Crystal record: K2Ag2TiSe4 (C222)

The starting structure is a guess, made by putting other elements into another crystal's structure, and relaxing or resizing it with learned potentials.

Method
Structure relaxed by HSE06 in the program VASP. Relaxed separately: r2SCAN (VASP), the machine-learned potential SevenNet-l3i5+D3(BJ) and rSCAN (VASP).

Computing times, on virtual CPUs of a shared Intel Xeon server
Method | k-points | One run
HSE06 (VASP) | 2×2×2 | 4.9 min on 4 CPUs
r2SCAN (VASP) | 5×5×4 | 4.2 min on 8 CPUs
rSCAN (VASP) | 5×5×4 | 3.7 min on 2 CPUs
TASK (VASP) | 5×5×4 | 29 min on 1 CPU
B3PW91 (VASP) | 3×3×3 | 3.5 min on 12 CPUs
HSE06+BSE (VASP) | 5×5×5 | 76 min on 16 CPUs
SevenNet-l3i5+D3(BJ) | n/a | under 1 s on 1 CPU
One run is the wall time to compute the 9-atom cell from scratch, at fixed geometry with those k-points, plus any analysis of its bands, orbitals and charges, which differs between methods. Semilocal runs correct the energies, forces and stresses of HSE06 (VASP) for a coarse k-mesh, and a single run's time leaves them out. The time of a method with +BSE in its name includes its semilocal bands and screening, but not the run whose gap it borrows.

Optical values are for the mean permittivity over polarisations, from direct transitions, broadened by 0.1 eV or more, and lack excitons, local fields and phonons. They have a k-mesh of their own (8×8×6), which can leave them a few per cent off. For HSE06 they come from its own bands, often on a coarser mesh. The onset of absorption is not the band gap. In tests on known crystals, it was typically 23% too low in PBEsol and 8% too low in r2SCAN, but 9% too high with the hybrid HSE06. In tests on transparent crystals, the index at 589 nm was typically 11% too high in PBEsol and 6% too high in r2SCAN, and 3 or 4% off with the hybrid HSE06. The HSE06 k-mesh is coarse, which can put its gap about 0.1 eV off.

Properties
Band gap (eV): HSE06 gives 2.21, r2SCAN gives 1.57, rSCAN gives 1.56
Formation energy (eV/atom): HSE06 gives −1.054, r2SCAN gives −1.068, SevenNet-l3i5+D3(BJ) gives −0.903, rSCAN gives −1.051
Volume per atom (Å³): HSE06 gives 28.62, r2SCAN gives 27.98, SevenNet-l3i5+D3(BJ) gives 26.48, rSCAN gives 27.93
Onset of strong absorption (10 per μm), in eV: HSE06 gives 3.07, r2SCAN gives 2.34, rSCAN gives 2.32
Reflectance at 589 nm (%): HSE06 gives 17.6, r2SCAN gives 24.9, rSCAN gives 25.2
Refractive index at 589 nm: HSE06 gives 2.45, r2SCAN gives 2.98, rSCAN gives 3.00

In HSE06 the valence edge is mainly Se p and Ag d; the conduction edge is mainly Ti d. Excitons were added by the Bethe-Salpeter equation (HSE06+BSE, in VASP), on r2SCAN bands moved rigidly to the gap of HSE06. In tests, such excitons' binding energies lay 10 to 90% above those of published calculations. The ions are held still. In a polar crystal their screening weakens the real binding, at times severalfold if it is well under 1 eV. In HSE06+BSE, the lowest direct exciton's binding energy is 0.44 eV. The binding energy counts from the smallest direct gap, and that exciton is dark or weak.

Stability
At 0 K, SevenNet-l3i5+D3(BJ) finds no imaginary vibration in a supercell of 72 atoms.

Structure
The crystal is orthorhombic (C222). Its primitive cell in fractional coordinates:
a, b, c = 7.448, 7.448, 6.151 Å; α, β, γ = 90°, 90°, 130.97°
K 0 0.5 0.2537
K 0.5 0 0.7463
Ti 0.5 0.5 0
Se 0.8274 0.6083 0.7818
Se 0.1726 0.3917 0.7818
Se 0.6083 0.8274 0.2182
Se 0.3917 0.1726 0.2182
Ag 0 0 0
Ag 0.5 0.5 0.5